Relaxed structures: Fm-3m KH(100) on R3m InGaZnO4(11-20)

9 cells of KH(100) on 3 of InGaZnO4(11-20), with [013] along [1-10-1]; the film is strained by +5.0% and −1.3% in the plane and −0.3% along its normal. The learned potential PET-MAD placed the film on the substrate, for up to three pairs of terminations. DFT then relaxed up to 6 Å on each side of the interface, with the rest of the substrate held and the rest of the film rigid, and the same atoms of each slab alone.

The interface (33 Ga, 63 H, 33 In, 63 K, 132 O and 33 Zn atoms), relaxed in r2SCAN+rVV10:
357
Lattice="1.911 8.5737 0 -17.1989 0 0 0 0 50.4" pbc="T T F"
O -13.31 4.18 7.237
O -7.577 4.18 7.237
O -1.844 4.18 7.237
O -11.153 2.14 7.347
O -5.42 2.14 7.347
O 0.313 2.14 7.347
O -13.363 7.833 7.266
O -7.63 7.833 7.266
O -1.897 7.833 7.266
O -15.416 5.733 7.38
O -9.683 5.733 7.38
O -3.95 5.733 7.38
In -15.264 3.436 7.494
In -9.531 3.436 7.494
In -3.798 3.436 7.494
Ga -13.57 6.018 7.508
Ga -7.837 6.018 7.508
Ga -2.104 6.018 7.508
Zn -16.832 0.28 7.606
Zn -11.1 0.28 7.606
Zn -5.367 0.28 7.606
O -14.285 2 8.907
O -8.553 2 8.907
O -2.82 2 8.907
In -12.397 3.05 8.908
In -6.665 3.05 8.908
In -0.932 3.05 8.908
O -10.439 8.067 8.875
O -4.706 8.067 8.875
O 1.027 8.067 8.875
Zn -12.371 8.566 8.889
Zn -6.638 8.566 8.889
Zn -0.905 8.566 8.889
Ga -10.542 6.088 8.989
Ga -4.809 6.088 8.989
Ga 0.924 6.088 8.989
O -12.428 6.097 9.052
O -6.696 6.097 9.052
O -0.963 6.097 9.052
O -10.586 4.138 9.221
O -4.853 4.138 9.221
O 0.88 4.138 9.221
O -11.488 1.94 10.637
O -5.755 1.94 10.637
O -0.022 1.94 10.637
O -13.411 4.095 10.631
O -7.678 4.095 10.631
O -1.945 4.095 10.631
O -15.283 6.177 10.646
O -9.55 6.177 10.646
O -3.817 6.177 10.646
O -13.33 8.072 10.601
O -7.597 8.072 10.601
O -1.864 8.072 10.601
In -15.287 2.963 10.664
In -9.554 2.963 10.664
In -3.821 2.963 10.664
Ga -13.383 6.053 10.668
Ga -7.65 6.053 10.668
Ga -1.917 6.053 10.668
Zn -15.267 8.552 10.657
Zn -9.534 8.552 10.657
Zn -3.801 8.552 10.657
Zn -14.332 0.006 12.294
Zn -8.599 0.006 12.294
Zn -2.866 0.006 12.294
O -14.332 1.974 12.294
O -8.599 1.974 12.294
O -2.867 1.974 12.294
In -12.421 3.033 12.294
In -6.688 3.033 12.294
In -0.956 3.033 12.294
O -16.243 4.107 12.294
O -10.51 4.107 12.294
O -4.777 4.107 12.294
O -12.421 6.074 12.294
Ga -10.51 6.055 12.294
O -6.688 6.074 12.294
Ga -4.777 6.055 12.294
O -0.956 6.074 12.294
Ga 0.956 6.055 12.294
O -10.51 8.024 12.294
O -4.777 8.024 12.294
O 0.956 8.024 12.294
Zn -11.466 0.006 13.948
Zn -5.733 0.006 13.948
Zn 0 0.006 13.948
O -11.466 1.974 13.948
O -5.733 1.974 13.948
O 0 1.974 13.948
In -15.288 3.033 13.948
In -9.555 3.033 13.948
In -3.822 3.033 13.948
O -13.377 4.107 13.948
O -7.644 4.107 13.948
O -1.911 4.107 13.948
O -15.288 6.074 13.948
Ga -13.377 6.055 13.948
O -9.555 6.074 13.948
Ga -7.644 6.055 13.948
O -3.822 6.074 13.948
Ga -1.911 6.055 13.948
O -13.377 8.024 13.948
O -7.644 8.024 13.948
O -1.911 8.024 13.948
Zn -14.332 0.006 15.603
Zn -8.599 0.006 15.603
Zn -2.866 0.006 15.603
O -14.332 1.974 15.603
O -8.599 1.974 15.603
O -2.867 1.974 15.603
In -12.421 3.033 15.603
In -6.688 3.033 15.603
In -0.956 3.033 15.603
O -16.243 4.107 15.603
O -10.51 4.107 15.603
O -4.777 4.107 15.603
O -12.421 6.074 15.603
Ga -10.51 6.055 15.603
O -6.688 6.074 15.603
Ga -4.777 6.055 15.603
O -0.956 6.074 15.603
Ga 0.956 6.055 15.603
O -10.51 8.024 15.603
O -4.777 8.024 15.603
O 0.956 8.024 15.603
Zn -11.466 0.006 17.258
Zn -5.733 0.006 17.258
Zn 0 0.006 17.258
O -11.466 1.974 17.258
O -5.733 1.974 17.258
O 0 1.974 17.258
In -15.288 3.033 17.258
In -9.555 3.033 17.258
In -3.822 3.033 17.258
O -13.377 4.107 17.258
O -7.644 4.107 17.258
O -1.911 4.107 17.258
O -15.288 6.074 17.258
Ga -13.377 6.055 17.258
O -9.555 6.074 17.258
Ga -7.644 6.055 17.258
O -3.822 6.074 17.258
Ga -1.911 6.055 17.258
O -13.377 8.024 17.258
O -7.644 8.024 17.258
O -1.911 8.024 17.258
Zn -14.332 0.006 18.913
Zn -8.599 0.006 18.913
Zn -2.866 0.006 18.913
O -14.332 1.974 18.913
O -8.599 1.974 18.913
O -2.867 1.974 18.913
In -12.421 3.033 18.913
In -6.688 3.033 18.913
In -0.956 3.033 18.913
O -16.243 4.107 18.913
O -10.51 4.107 18.913
O -4.777 4.107 18.913
O -12.421 6.074 18.913
Ga -10.51 6.055 18.913
O -6.688 6.074 18.913
Ga -4.777 6.055 18.913
O -0.956 6.074 18.913
Ga 0.956 6.055 18.913
O -10.51 8.024 18.913
O -4.777 8.024 18.913
O 0.956 8.024 18.913
Zn -11.461 0.008 20.493
Zn -17.147 0.055 20.467
O -13.373 4.12 20.548
O -7.643 8.053 20.54
Zn -3.789 8.573 20.493
O -11.478 1.968 20.597
O -5.749 1.956 20.576
O 0.018 2.007 20.565
In -9.555 2.996 20.569
In -3.818 3.01 20.559
In -15.278 3.064 20.567
O -7.66 4.095 20.57
O -1.915 4.089 20.579
Ga -7.637 6.042 20.569
Ga -1.897 6.04 20.582
O -15.269 6.06 20.552
Ga -13.36 6.067 20.587
O -9.538 6.141 20.555
O -3.81 6.119 20.558
O -13.351 8.043 20.582
O -1.897 8.038 20.568
O -4.837 4.122 22.097
O -10.532 4.159 22.078
O 0.948 8.08 22.057
Zn -6.636 8.56 22.14
Zn -14.285 0.025 22.233
Zn -2.816 0.03 22.205
O -14.312 1.995 22.24
O -16.238 4.137 22.243
O -12.393 6.129 22.234
Ga -10.481 6.092 22.233
Ga -4.77 6.071 22.219
O -0.936 6.089 22.212
Ga 0.964 6.09 22.214
O -6.663 6.168 22.186
O -4.731 8.068 22.24
O -8.63 1.985 22.343
O -2.916 2.013 22.311
In -6.701 3.034 22.252
In -0.94 2.997 22.269
In -12.442 3.155 22.252
O -10.446 8.071 22.258
Zn -11.019 0.513 23.202
Zn -5.315 0.298 23.344
Zn -15.021 8.535 23.468
O 0.138 1.844 23.794
In -15.296 3.09 23.824
In -3.821 3.399 23.806
O -13.482 4.188 23.793
O -7.549 4.175 23.808
O -3.843 5.856 23.817
O -15.303 6.369 23.818
O -7.693 8.019 23.785
O -1.851 7.973 23.841
O -5.631 2.054 23.913
O -11.362 2.202 23.853
In -9.559 3.479 23.853
O -1.8 4.09 23.861
O -9.597 5.835 23.881
Ga -1.947 6.028 23.885
Ga -13.427 6.092 23.936
Ga -7.686 6.095 23.895
O -13.188 8.063 23.951
K -7.921 0.65 25.156
K -10.776 7.718 25.23
H -6.909 6.167 25.405
H -12.878 6.028 25.536
H -1.548 6.049 25.53
H -9.412 3.042 25.669
H -15.494 3.355 25.652
H -3.873 3.353 25.686
K -0.922 2.846 25.896
K -12.402 3.273 25.992
K -6.63 3.504 25.99
K -3.551 0.577 26.077
K 0.926 6.227 26.132
K -15.648 0.407 26.344
K -4.228 6.152 26.276
H -1.025 0.228 26.648
H -5.963 0.2 26.892
H -13.23 1 26.877
H -4.504 5.259 28.997
K -10.014 1.902 29.104
H -16.641 2.49 29.131
H -8.352 4.237 29.127
K -11.007 5.81 29.141
H -0.388 6.145 29.098
H -13.645 7.223 29.136
K -0.907 0.068 29.248
H -12.456 3.499 29.232
K -14.992 4.724 29.239
K -7.078 6.723 29.184
K -3.141 7.79 29.239
K -13.81 0.99 29.299
H -3.431 1.501 29.265
K -5.987 2.682 29.282
K -1.978 3.876 29.27
H -9.475 8.035 29.388
H -7.631 0.507 29.47
H -0.862 0.032 32.022
K -7.444 0.508 32.022
H -14.027 0.985 32.022
K -3.41 1.461 32.022
H -9.992 1.937 32.022
K -16.575 2.414 32.022
H -5.958 2.89 32.022
K -12.54 3.366 32.022
H -1.924 3.843 32.022
K -8.506 4.319 32.022
H -15.088 4.795 32.022
K -4.472 5.272 32.022
H -11.054 5.748 32.022
K -0.437 6.224 32.022
H -7.02 6.701 32.022
K -13.602 7.177 32.022
H -2.986 7.653 32.022
K -9.568 8.13 32.022
K -0.862 0.032 34.826
H -7.444 0.508 34.826
K -14.027 0.985 34.826
H -3.41 1.461 34.826
K -9.992 1.937 34.826
H -16.575 2.414 34.826
K -5.958 2.89 34.826
H -12.54 3.366 34.826
K -1.924 3.843 34.826
H -8.506 4.319 34.826
K -15.088 4.795 34.826
H -4.472 5.272 34.826
K -11.054 5.748 34.826
H -0.437 6.224 34.826
K -7.02 6.701 34.826
H -13.602 7.177 34.826
K -2.986 7.653 34.826
H -9.568 8.13 34.826
H -0.862 0.032 37.629
K -7.444 0.508 37.629
H -14.027 0.985 37.629
K -3.41 1.461 37.629
H -9.992 1.937 37.629
K -16.575 2.414 37.629
H -5.958 2.89 37.629
K -12.54 3.366 37.629
H -1.924 3.843 37.629
K -8.506 4.319 37.629
H -15.088 4.795 37.629
K -4.472 5.272 37.629
H -11.054 5.748 37.629
K -0.437 6.224 37.629
H -7.02 6.701 37.629
K -13.602 7.177 37.629
H -2.986 7.653 37.629
K -9.568 8.13 37.629
K -0.854 0.04 40.425
H -7.447 0.513 40.432
K -14.018 0.993 40.425
H -3.412 1.465 40.432
K -9.984 1.945 40.425
H -16.577 2.418 40.432
K -5.95 2.898 40.425
H -12.543 3.37 40.432
K -1.915 3.851 40.425
H -8.508 4.323 40.432
K -15.08 4.803 40.425
H -4.474 5.276 40.432
K -11.046 5.756 40.425
H -0.44 6.228 40.432
K -7.011 6.709 40.425
H -13.604 7.181 40.432
K -2.977 7.661 40.425
H -9.57 8.134 40.432
H -0.867 0.03 43.184
K -7.445 0.509 43.227
H -14.032 0.983 43.184
K -3.411 1.462 43.227
H -9.997 1.935 43.184
K -16.576 2.414 43.227
H -5.963 2.888 43.184
K -12.541 3.367 43.227
H -1.929 3.841 43.184
K -8.507 4.32 43.227
H -15.093 4.793 43.184
K -4.473 5.272 43.227
H -11.059 5.746 43.184
K -0.438 6.225 43.227
H -7.025 6.699 43.184
K -13.603 7.178 43.227
H -2.99 7.651 43.184
K -9.569 8.13 43.227

The strained slab of Fm-3m KH(100) alone (63 H and 63 K atoms), relaxed in r2SCAN+rVV10:
126
Lattice="1.911 8.5737 0 -17.1989 0 0 0 0 30.24" pbc="T T F"
K -7.409 0.517 6.718
K -3.374 1.486 6.727
K -16.53 2.431 6.72
K -12.516 3.381 6.718
K -8.486 4.335 6.719
K -4.453 5.288 6.733
K -0.407 6.238 6.717
K -13.579 7.197 6.718
K -9.533 8.142 6.729
H -0.835 0.044 6.766
H -14.002 0.995 6.773
H -9.968 1.947 6.77
H -5.934 2.906 6.762
H -1.887 3.855 6.774
H -15.062 4.808 6.76
H -11.029 5.76 6.759
H -6.993 6.715 6.767
H -2.955 7.669 6.767
K -0.825 0.051 9.532
H -7.402 0.524 9.519
K -13.988 0.996 9.536
H -3.37 1.473 9.526
K -9.95 1.949 9.533
H -16.54 2.431 9.513
K -5.916 2.908 9.535
H -12.505 3.381 9.516
K -1.886 3.856 9.535
H -8.473 4.335 9.524
K -15.055 4.812 9.537
H -4.436 5.285 9.516
K -11.022 5.76 9.528
H -0.406 6.248 9.533
K -6.973 6.71 9.538
H -13.571 7.191 9.524
K -2.933 7.669 9.531
H -9.529 8.139 9.529
H -0.815 0.04 12.318
K -7.397 0.516 12.318
H -13.98 0.992 12.318
K -3.363 1.468 12.318
H -9.945 1.945 12.318
K -16.528 2.421 12.318
H -5.911 2.897 12.318
K -12.493 3.374 12.318
H -1.877 3.85 12.318
K -8.459 4.326 12.318
H -15.041 4.803 12.318
K -4.425 5.279 12.318
H -11.007 5.755 12.318
K -0.391 6.232 12.318
H -6.973 6.708 12.318
K -13.555 7.184 12.318
H -2.938 7.661 12.318
K -9.521 8.137 12.318
K -0.815 0.04 15.121
H -7.397 0.516 15.121
K -13.98 0.992 15.121
H -3.363 1.468 15.121
K -9.945 1.945 15.121
H -16.528 2.421 15.121
K -5.911 2.897 15.121
H -12.493 3.374 15.121
K -1.877 3.85 15.121
H -8.459 4.326 15.121
K -15.041 4.803 15.121
H -4.425 5.279 15.121
K -11.007 5.755 15.121
H -0.391 6.232 15.121
K -6.973 6.708 15.121
H -13.555 7.184 15.121
K -2.938 7.661 15.121
H -9.521 8.137 15.121
H -0.815 0.04 17.924
K -7.397 0.516 17.924
H -13.98 0.992 17.924
K -3.363 1.468 17.924
H -9.945 1.945 17.924
K -16.528 2.421 17.924
H -5.911 2.897 17.924
K -12.493 3.374 17.924
H -1.877 3.85 17.924
K -8.459 4.326 17.924
H -15.041 4.803 17.924
K -4.425 5.279 17.924
H -11.007 5.755 17.924
K -0.391 6.232 17.924
H -6.973 6.708 17.924
K -13.555 7.184 17.924
H -2.938 7.661 17.924
K -9.521 8.137 17.924
K -0.807 0.048 20.721
H -7.4 0.52 20.728
K -13.971 1 20.721
H -3.365 1.473 20.728
K -9.937 1.953 20.721
H -16.53 2.425 20.728
K -5.903 2.905 20.721
H -12.495 3.378 20.728
K -1.868 3.858 20.721
H -8.461 4.331 20.728
K -15.033 4.811 20.721
H -4.427 5.283 20.728
K -10.999 5.763 20.721
H -0.393 6.236 20.728
K -6.964 6.716 20.721
H -13.557 7.189 20.728
K -2.93 7.669 20.721
H -9.523 8.141 20.728
H -0.82 0.037 23.479
K -7.398 0.517 23.523
H -13.985 0.99 23.479
K -3.364 1.469 23.523
H -9.95 1.943 23.479
K -16.529 2.422 23.523
H -5.916 2.895 23.479
K -12.494 3.375 23.523
H -1.882 3.848 23.479
K -8.46 4.327 23.523
H -15.046 4.801 23.479
K -4.426 5.28 23.523
H -11.012 5.753 23.479
K -0.391 6.232 23.523
H -6.978 6.706 23.479
K -13.556 7.185 23.523
H -2.943 7.659 23.479
K -9.522 8.138 23.523
